Relaxed structures: MgAgInSe3

Films of MgAgInSe3 with (010) faces were cut to different thicknesses. Each has the bulk's composition, and bare surfaces. Indices refer to the conventional cell of the ordered crystal (Cm). The in-plane lattice was held at the bulk's, and all atoms relaxed.

The (010) surface of MgAgInSe3 (Cm), 4.2 Å film, relaxed in HSE06 (VASP):
12
Lattice="12.7883 0.0058 0 -0.0214 6.0879 0 0 0 15.123" pbc="T T F"
Se -0.008 1.824 6.086
Se 4.288 1.675 6.351
Se 8.563 1.675 6.487
In 2.111 2.727 7.103
Mg 10.734 2.729 7.247
Ag 6.375 2.865 7.407
Ag 12.758 5.912 7.716
Mg 4.329 5.77 7.876
In 8.495 5.774 8.02
Se 2.158 4.716 8.636
Se 10.672 4.721 8.772
Se 6.376 4.871 9.037

The (010) surface of MgAgInSe3 (Cm), 4.2 Å film, relaxed in PBEsol (VASP):
12
Lattice="12.6904 -0.0001 0 -0.024 6.0016 0 0 0 15.123" pbc="T T F"
Se 12.68 1.783 5.975
Se 4.318 1.68 6.399
Se 8.429 1.662 6.496
In 2.076 2.652 7.102
Mg 10.66 2.639 7.238
Ag 6.34 2.873 7.482
Ag -0.017 5.873 7.641
Mg 4.303 5.639 7.885
In 8.409 5.653 8.021
Se 2.072 4.663 8.627
Se 10.651 4.681 8.724
Se 6.323 4.783 9.148

The (010) surface of MgAgInSe3 (Cm), 4.2 Å film, relaxed in r2SCAN (VASP):
12
Lattice="12.7709 0.0009 0 -0.0237 6.0682 0 0 0 15.123" pbc="T T F"
Se 12.761 1.825 6.029
Se 4.308 1.671 6.391
Se 8.523 1.671 6.486
In 2.099 2.7 7.109
Mg 10.719 2.695 7.225
Ag 6.376 2.878 7.457
Ag -0.022 5.912 7.666
Mg 4.322 5.728 7.898
In 8.472 5.734 8.014
Se 2.126 4.704 8.637
Se 10.681 4.706 8.732
Se 6.364 4.859 9.094

The (010) surface of MgAgInSe3 (Cm), 6.4 Å film, relaxed in HSE06 (VASP):
18
Lattice="12.7883 0.0058 0 -0.0214 6.0879 0 0 0 17.246" pbc="T T F"
Se 12.753 1.65 6.201
Se 4.224 1.435 6.389
Se 8.658 1.434 6.382
In 2.133 2.695 6.881
Mg 10.63 2.866 6.883
Ag 6.458 2.706 7.015
Mg 4.364 0.138 8.623
In 8.538 0.158 8.623
Ag 12.721 0.515 8.623
Se 2.107 4.649 8.623
Se 10.716 4.705 8.623
Se 6.401 4.765 8.623
Ag 6.458 2.706 10.231
In 2.133 2.695 10.365
Mg 10.63 2.866 10.363
Se 4.224 1.435 10.857
Se 8.658 1.434 10.864
Se 12.753 1.65 11.045

The (010) surface of MgAgInSe3 (Cm), 6.4 Å film, relaxed in PBEsol (VASP):
18
Lattice="12.6904 -0.0001 0 -0.024 6.0016 0 0 0 17.246" pbc="T T F"
Se 12.649 1.558 6.197
Se 4.207 1.414 6.372
Se 8.563 1.422 6.37
In 2.105 2.655 6.928
Mg 10.556 2.828 6.913
Ag 6.38 2.578 7.11
Mg 4.344 0.153 8.623
In 8.477 0.162 8.623
Ag 12.668 0.625 8.623
Se 2.038 4.657 8.623
Se 6.356 4.654 8.623
Se 10.705 4.704 8.623
Ag 6.38 2.578 10.136
In 2.105 2.655 10.318
Mg 10.556 2.828 10.333
Se 4.207 1.414 10.874
Se 8.563 1.422 10.876
Se 12.649 1.558 11.049

The (010) surface of MgAgInSe3 (Cm), 6.4 Å film, relaxed in r2SCAN (VASP):
18
Lattice="12.7709 0.0009 0 -0.0237 6.0682 0 0 0 17.246" pbc="T T F"
Se 12.728 1.623 6.184
Se 4.222 1.422 6.391
Se 8.644 1.434 6.375
In 2.125 2.684 6.89
Mg 10.621 2.861 6.884
Ag 6.44 2.641 7.093
Mg 4.346 0.125 8.623
In 8.537 0.158 8.623
Ag 12.716 0.598 8.623
Se 2.078 4.659 8.623
Se 6.389 4.749 8.623
Se 10.733 4.701 8.623
Ag 6.44 2.641 10.153
In 2.125 2.684 10.356
Mg 10.621 2.861 10.362
Se 4.222 1.422 10.855
Se 8.644 1.434 10.871
Se 12.728 1.623 11.062

The (010) surface of MgAgInSe3 (Cm), 8.5 Å film, relaxed in HSE06 (VASP):
24
Lattice="12.7883 0.0058 0 -0.0214 6.0879 0 0 0 19.3691" pbc="T T F"
Se 12.774 1.7 6.094
Se 4.214 1.46 6.319
Se 8.638 1.482 6.408
In 2.117 2.646 7.014
Ag 6.398 2.689 7.085
Mg 10.703 2.729 7.098
Ag 0.003 0.204 8.299
In 8.512 0.028 8.481
Mg 4.356 0.097 8.46
Se 2.17 4.627 8.664
Se 10.654 4.64 8.752
Se 6.377 4.692 8.765
Se -0.007 1.646 10.604
Se 4.271 1.593 10.617
Se 8.575 1.586 10.705
In 2.107 3.069 10.888
Mg 10.739 3.144 10.909
Ag 6.387 3.251 11.07
Ag -0.007 5.73 12.284
Mg 4.298 5.77 12.271
In 8.5 5.692 12.355
Se 2.233 4.523 12.961
Se 10.598 4.507 13.05
Se 6.369 4.741 13.275

The (010) surface of MgAgInSe3 (Cm), 8.5 Å film, relaxed in PBEsol (VASP):
24
Lattice="12.6904 -0.0001 0 -0.024 6.0016 0 0 0 19.3691" pbc="T T F"
Se 12.656 1.63 6.046
Se 4.191 1.435 6.315
Se 8.537 1.475 6.399
In 2.067 2.563 7.076
Ag 6.323 2.564 7.161
Mg 10.629 2.666 7.153
Ag 0.049 0.302 8.279
In 8.444 0.035 8.489
Mg 4.34 0.105 8.474
Se 2.107 4.603 8.672
Se 6.331 4.562 8.777
Se 10.639 4.634 8.756
Se -0.002 1.561 10.592
Se 4.306 1.633 10.613
Se 8.465 1.603 10.697
In 2.087 3.036 10.88
Mg 10.673 3.106 10.895
Ag 6.382 3.303 11.09
Ag 12.656 5.565 12.208
Mg 4.272 5.667 12.216
In 8.4 5.564 12.293
Se 2.18 4.476 12.97
Se 10.525 4.436 13.054
Se 6.299 4.631 13.323

The (010) surface of MgAgInSe3 (Cm), 8.5 Å film, relaxed in r2SCAN (VASP):
24
Lattice="12.7709 0.0009 0 -0.0237 6.0682 0 0 0 19.3691" pbc="T T F"
Se 12.741 1.684 6.056
Se 4.214 1.439 6.331
Se 8.617 1.482 6.398
In 2.098 2.609 7.027
Ag 6.381 2.629 7.148
Mg 10.687 2.724 7.086
Ag 0.025 0.263 8.286
In 8.507 0.036 8.484
Mg 4.349 0.09 8.479
Se 2.15 4.624 8.659
Se 10.664 4.635 8.743
Se 6.37 4.664 8.768
Se -0.003 1.629 10.601
Se 4.29 1.6 10.626
Se 8.548 1.59 10.71
In 2.109 3.069 10.885
Mg 10.723 3.125 10.89
Ag 6.398 3.297 11.083
Ag -0.017 5.663 12.221
In 8.471 5.644 12.342
Mg 4.289 5.757 12.283
Se 2.219 4.515 12.971
Se 10.587 4.474 13.038
Se 6.343 4.718 13.313
